Relaxed structures from a DFT study of the etch step (*Si)2SiF2 + H(g) → (*Si)SiHF2 + *Si• (H• breaking the Si-Si back bond; once the site has reacted with 1 F2) on Si(111), with one F on each top Si atom

They can include metastable forms and reference structures, such as a clean host or a free molecule. Learned potentials proposed many of the starting structures, and made any amorphous part.

A slab (F11H10Si54, net moment 1 μB), relaxed in r2SCAN+rVV10 with the first 27 atoms held:
75
Lattice="11.531 0 0 -5.7655 9.9861 0 0 0 25" pbc="T T F"
H 1.922 1.11 6
H 5.765 1.11 6
H 9.609 1.11 6
H 0 4.438 6
H 3.844 4.438 6
H 7.687 4.438 6
H -1.922 7.767 6
H 1.922 7.767 6
H 5.766 7.767 6
Si 1.922 1.11 7.495
Si 5.765 1.11 7.495
Si 9.609 1.11 7.495
Si 0 4.438 7.495
Si 3.844 4.438 7.495
Si 7.687 4.438 7.495
Si -1.922 7.767 7.495
Si 1.922 7.767 7.495
Si 5.766 7.767 7.495
Si 0 0 8.28
Si 3.844 0 8.28
Si 7.687 0 8.28
Si -1.922 3.329 8.28
Si 1.922 3.329 8.28
Si 5.766 3.329 8.28
Si -3.844 6.657 8.28
Si 0 6.657 8.28
Si 3.844 6.657 8.28
Si 3.839 0.047 10.645
Si -1.908 3.311 10.629
Si 1.933 3.342 10.638
Si 3.838 6.641 10.637
Si 7.648 6.639 10.642
Si -0.103 6.719 10.56
Si -5.749 9.976 10.631
Si 1.945 9.983 10.629
Si 5.776 3.32 10.655
Si 1.794 5.621 11.234
Si 0.024 2.21 11.414
Si 7.707 2.208 11.437
Si -1.94 5.535 11.385
Si -3.823 8.864 11.412
Si 0.001 8.903 11.386
Si 3.863 8.859 11.417
Si 3.86 2.25 11.523
Si 5.751 5.517 11.509
F 3.239 4.807 13.419
Si 1.802 5.621 13.54
Si -1.78 5.513 13.721
Si 0.098 8.789 13.722
Si 0.098 2.162 13.771
Si 7.779 2.169 13.798
Si -3.764 8.827 13.764
Si 3.942 8.817 13.774
Si 3.98 2.116 13.922
Si 5.944 5.477 13.897
Si 9.707 1.051 14.536
Si 0.107 4.38 14.511
Si -1.829 7.718 14.508
Si 2.017 7.712 14.513
Si 2.004 1.04 14.574
Si 5.906 0.961 14.559
Si 7.904 4.396 14.552
Si 5.866 7.717 14.572
Si 4.511 4.072 15.13
F 3.302 4.815 15.877
F 9.704 1.055 16.138
F 0.125 4.438 16.108
F 8.048 4.428 16.146
F -1.834 7.723 16.109
F 1.971 7.661 16.109
F 5.96 0.819 16.153
F 1.887 0.983 16.171
F 5.844 7.801 16.171
F 5.409 3.562 16.349
H 3.02 2.771 17.801

A slab (F11H10Si54, net moment 1 μB), relaxed in r2SCAN+rVV10 with the first 27 atoms held:
75
Lattice="11.531 0 0 -5.7655 9.9861 0 0 0 25" pbc="T T F"
H 1.922 1.11 6
H 5.765 1.11 6
H 9.609 1.11 6
H 0 4.438 6
H 3.844 4.438 6
H 7.687 4.438 6
H -1.922 7.767 6
H 1.922 7.767 6
H 5.766 7.767 6
Si 1.922 1.11 7.495
Si 5.765 1.11 7.495
Si 9.609 1.11 7.495
Si 0 4.438 7.495
Si 3.844 4.438 7.495
Si 7.687 4.438 7.495
Si -1.922 7.767 7.495
Si 1.922 7.767 7.495
Si 5.766 7.767 7.495
Si 0 0 8.28
Si 3.844 0 8.28
Si 7.687 0 8.28
Si -1.922 3.329 8.28
Si 1.922 3.329 8.28
Si 5.766 3.329 8.28
Si -3.844 6.657 8.28
Si 0 6.657 8.28
Si 3.844 6.657 8.28
Si 1.93 3.332 10.65
Si 5.759 3.322 10.644
Si 9.614 3.315 10.622
Si -3.843 6.659 10.607
Si -0.047 6.678 10.597
Si 3.837 6.652 10.628
Si 1.925 9.979 10.625
Si 5.765 9.976 10.629
Si 3.831 0.062 10.664
Si 1.865 5.578 11.349
Si 0.007 2.209 11.409
Si 7.692 2.21 11.405
Si -1.935 5.533 11.392
Si 5.779 5.545 11.388
Si -3.838 8.868 11.405
Si -0.017 8.888 11.382
Si 3.843 8.865 11.418
Si 3.848 2.279 11.579
Si -1.875 5.481 13.736
Si 5.943 5.521 13.692
Si 1.822 5.623 13.681
Si -0.016 8.808 13.717
Si 7.721 2.145 13.752
Si 0.053 2.151 13.758
Si -3.865 8.757 13.751
Si 3.855 8.823 13.776
Si 3.887 2.113 14.014
F 3.295 4.992 14.038
Si 1.919 0.953 14.544
Si 9.653 1.059 14.523
Si 0.035 4.368 14.515
Si 7.757 4.354 14.518
Si -1.919 7.69 14.51
Si 5.749 7.662 14.537
Si 1.897 7.776 14.527
Si 5.851 0.976 14.552
Si 3.723 3.438 15.984
F 1.761 0.922 16.143
F 6.055 0.861 16.138
F 9.645 1.086 16.124
F -0.048 4.407 16.117
F 7.775 4.385 16.116
F -1.9 7.712 16.111
F 5.758 7.674 16.136
F 1.883 7.759 16.129
F 4.838 4.556 16.191
H 2.401 4.03 16.254
F 4 2.366 17.113

A slab (F11H10Si54, net moment 1 μB), relaxed in r2SCAN+rVV10 with the first 27 atoms held:
75
Lattice="11.531 0 0 -5.7655 9.9861 0 0 0 25" pbc="T T F"
H 1.922 1.11 6
H 5.765 1.11 6
H 9.609 1.11 6
H 0 4.438 6
H 3.844 4.438 6
H 7.687 4.438 6
H -1.922 7.767 6
H 1.922 7.767 6
H 5.766 7.767 6
Si 1.922 1.11 7.495
Si 5.765 1.11 7.495
Si 9.609 1.11 7.495
Si 0 4.438 7.495
Si 3.844 4.438 7.495
Si 7.687 4.438 7.495
Si -1.922 7.767 7.495
Si 1.922 7.767 7.495
Si 5.766 7.767 7.495
Si 0 0 8.28
Si 3.844 0 8.28
Si 7.687 0 8.28
Si -1.922 3.329 8.28
Si 1.922 3.329 8.28
Si 5.766 3.329 8.28
Si -3.844 6.657 8.28
Si 0 6.657 8.28
Si 3.844 6.657 8.28
Si 1.929 3.332 10.649
Si 5.758 3.322 10.644
Si 9.613 3.315 10.622
Si -3.843 6.659 10.606
Si -0.046 6.678 10.598
Si 3.838 6.65 10.629
Si 1.923 9.979 10.625
Si 5.764 9.974 10.628
Si 3.829 0.063 10.664
Si 0.006 2.208 11.407
Si 7.691 2.21 11.405
Si -1.934 5.534 11.392
Si 5.78 5.545 11.391
Si 1.866 5.577 11.352
Si -3.84 8.866 11.405
Si -0.019 8.889 11.382
Si 3.841 8.864 11.418
Si 3.846 2.28 11.579
Si -1.869 5.481 13.735
Si 5.943 5.515 13.693
Si 1.82 5.626 13.684
Si -0.022 8.815 13.718
Si 0.051 2.148 13.755
Si 7.72 2.147 13.751
Si -3.868 8.753 13.751
Si 3.853 8.82 13.775
Si 3.879 2.118 14.015
F 3.297 5.009 14.051
Si 1.915 0.949 14.542
Si 9.649 1.057 14.521
Si 0.038 4.363 14.516
Si 7.762 4.356 14.516
Si -1.921 7.689 14.51
Si 5.746 7.656 14.535
Si 1.89 7.781 14.526
Si 5.846 0.984 14.553
Si 3.721 3.438 15.99
F 1.75 0.917 16.14
F 6.048 0.87 16.138
F 9.644 1.085 16.122
F -0.046 4.399 16.117
F 7.787 4.384 16.114
F -1.9 7.71 16.111
F 5.753 7.672 16.135
F 1.877 7.764 16.128
F 4.86 4.529 16.201
H 2.411 4.054 16.262
F 3.973 2.354 17.112

A slab (F11H10Si54, net moment 1 μB), relaxed in r2SCAN+rVV10 with the first 27 atoms held:
75
Lattice="11.531 0 0 -5.7655 9.9861 0 0 0 25" pbc="T T F"
H 1.922 1.11 6
H 5.766 1.11 6
H 9.609 1.11 6
H 0 4.438 6
H 3.844 4.438 6
H 7.687 4.438 6
H -1.922 7.767 6
H 1.922 7.767 6
H 5.766 7.767 6
Si 1.922 1.11 7.495
Si 5.766 1.11 7.495
Si 9.609 1.11 7.495
Si 0 4.438 7.495
Si 3.844 4.438 7.495
Si 7.687 4.438 7.495
Si -1.922 7.767 7.495
Si 1.922 7.767 7.495
Si 5.766 7.767 7.495
Si 0 0 8.28
Si 3.844 0 8.28
Si 7.687 0 8.28
Si -1.922 3.329 8.28
Si 1.922 3.329 8.28
Si 5.766 3.329 8.28
Si -3.844 6.658 8.28
Si 0 6.658 8.28
Si 3.844 6.658 8.28
Si 0.007 0.004 10.63
Si 3.837 0.002 10.605
Si 7.704 0.001 10.623
Si -1.912 3.33 10.625
Si 1.923 3.345 10.631
Si 5.768 3.332 10.641
Si -0.042 6.689 10.597
Si 3.837 6.65 10.651
Si 7.628 6.636 10.663
Si 0.012 2.226 11.415
Si 3.849 2.211 11.391
Si 7.7 2.219 11.405
Si -1.938 5.556 11.383
Si 1.861 5.587 11.368
Si -3.835 8.875 11.405
Si 0.001 8.899 11.379
Si 3.856 8.874 11.421
Si 5.712 5.511 11.56
Si 3.956 2.085 13.695
Si -1.838 5.596 13.72
Si 1.832 5.604 13.709
Si 0.083 8.876 13.716
Si 0.06 2.233 13.772
Si 7.777 2.225 13.752
Si -3.748 8.949 13.751
Si 3.928 8.859 13.776
F 3.137 4.663 14.01
Si 5.894 5.555 13.982
Si 5.876 1.092 14.511
Si 9.685 1.097 14.525
Si 2.01 1.171 14.534
Si 0.007 4.446 14.537
Si 7.863 4.438 14.526
Si -1.843 7.807 14.504
Si 1.986 7.786 14.535
Si 5.905 7.832 14.538
Si 4.812 5.009 16.028
F 5.864 1.047 16.11
F 9.66 1.104 16.127
F 1.998 1.158 16.135
F 7.983 4.346 16.129
F -0.025 4.45 16.139
F -1.852 7.782 16.106
F 1.832 7.926 16.121
F 5.879 7.928 16.146
F 4.336 3.503 16.21
F 3.529 5.919 16.274
H 5.768 5.301 17.105

A slab (F11H10Si54, net moment 1 μB), relaxed in r2SCAN+rVV10 with the first 27 atoms held:
75
Lattice="11.531 0 0 -5.7655 9.9861 0 0 0 25" pbc="T T F"
H 1.922 1.11 6
H 5.765 1.11 6
H 9.609 1.11 6
H 0 4.438 6
H 3.844 4.438 6
H 7.687 4.438 6
H -1.922 7.767 6
H 1.922 7.767 6
H 5.766 7.767 6
Si 1.922 1.11 7.495
Si 5.765 1.11 7.495
Si 9.609 1.11 7.495
Si 0 4.438 7.495
Si 3.844 4.438 7.495
Si 7.687 4.438 7.495
Si -1.922 7.767 7.495
Si 1.922 7.767 7.495
Si 5.766 7.767 7.495
Si 0 0 8.28
Si 3.844 0 8.28
Si 7.687 0 8.28
Si -1.922 3.329 8.28
Si 1.922 3.329 8.28
Si 5.766 3.329 8.28
Si -3.844 6.657 8.28
Si 0 6.657 8.28
Si 3.844 6.657 8.28
Si 5.764 3.325 10.641
Si 9.616 3.313 10.623
Si 3.831 6.647 10.631
Si -0.048 6.677 10.597
Si 7.681 6.661 10.605
Si 1.926 9.977 10.625
Si 5.765 9.978 10.63
Si 3.831 0.062 10.663
Si 1.925 3.339 10.651
Si 0.009 2.21 11.421
Si 7.694 2.208 11.404
Si -1.941 5.536 11.38
Si 5.776 5.546 11.392
Si 1.857 5.581 11.369
Si -3.839 8.869 11.405
Si -0.016 8.887 11.383
Si 3.844 8.862 11.416
Si 3.849 2.284 11.561
Si -1.881 5.476 13.717
Si 5.933 5.512 13.696
Si 1.825 5.599 13.71
Si -0.002 8.782 13.719
Si 7.728 2.138 13.752
Si 0.058 2.154 13.776
Si -3.86 8.759 13.752
Si 3.862 8.816 13.772
Si 3.902 2.109 13.983
F 3.29 4.938 14.016
Si 1.937 0.958 14.537
Si 5.853 0.959 14.526
Si 9.658 1.049 14.524
Si 0.013 4.372 14.536
Si 7.756 4.352 14.51
Si -1.918 7.679 14.504
Si 5.757 7.657 14.533
Si 1.916 7.759 14.536
Si 3.832 3.317 16.03
F 1.841 0.93 16.146
F 5.993 0.898 16.129
F 9.639 1.068 16.126
F -0.185 4.435 16.121
F 7.789 4.381 16.109
F -1.899 7.7 16.106
F 5.762 7.674 16.134
F 1.895 7.784 16.138
F 4.893 4.487 16.215
F 2.4 3.966 16.276
H 4.062 2.341 17.104

A slab (F11H10Si54, net moment 1 μB), relaxed in r2SCAN+rVV10 with the first 27 atoms held:
75
Lattice="11.531 0 0 -5.7655 9.9861 0 0 0 25" pbc="T T F"
H 1.922 1.11 6
H 5.765 1.11 6
H 9.609 1.11 6
H 0 4.438 6
H 3.844 4.438 6
H 7.687 4.438 6
H -1.922 7.767 6
H 1.922 7.767 6
H 5.766 7.767 6
Si 1.922 1.11 7.495
Si 5.765 1.11 7.495
Si 9.609 1.11 7.495
Si 0 4.438 7.495
Si 3.844 4.438 7.495
Si 7.687 4.438 7.495
Si -1.922 7.767 7.495
Si 1.922 7.767 7.495
Si 5.766 7.767 7.495
Si 0 0 8.28
Si 3.844 0 8.28
Si 7.687 0 8.28
Si -1.922 3.329 8.28
Si 1.922 3.329 8.28
Si 5.766 3.329 8.28
Si -3.844 6.657 8.28
Si 0 6.657 8.28
Si 3.844 6.657 8.28
Si 0.006 0.002 10.631
Si 3.836 0.006 10.607
Si 7.705 -0.001 10.623
Si -1.911 3.329 10.623
Si 1.92 3.347 10.629
Si 5.771 3.335 10.642
Si -0.043 6.696 10.593
Si 3.844 6.646 10.654
Si 7.629 6.637 10.663
Si 0.012 2.223 11.415
Si 3.849 2.217 11.386
Si 7.702 2.217 11.401
Si -1.935 5.558 11.377
Si 1.858 5.592 11.356
Si -3.836 8.875 11.409
Si 0 8.905 11.385
Si 3.857 8.87 11.423
Si 5.722 5.51 11.577
Si 3.946 2.074 13.688
Si 7.78 2.222 13.747
Si -1.835 5.596 13.709
Si 1.818 5.609 13.693
Si 0.078 8.879 13.725
Si 0.056 2.226 13.772
Si 3.928 8.848 13.778
Si -3.763 8.928 13.758
F 3.134 4.665 13.964
Si 5.903 5.535 14.008
Si 5.873 1.101 14.505
Si 9.681 1.086 14.525
Si 2.001 1.153 14.528
Si 0.006 4.442 14.532
Si 7.886 4.428 14.54
Si -1.846 7.802 14.507
Si 1.981 7.784 14.536
Si 5.892 7.813 14.564
Si 4.701 4.878 15.951
F 5.837 1.108 16.107
F 9.654 1.096 16.126
F 2.009 1.164 16.13
H 4.224 3.491 16.107
F 8.097 4.309 16.124
F -0.013 4.454 16.134
F -1.85 7.772 16.108
F 1.83 7.916 16.122
F 3.485 5.871 16.232
F 5.868 7.95 16.162
F 5.737 5.166 17.11
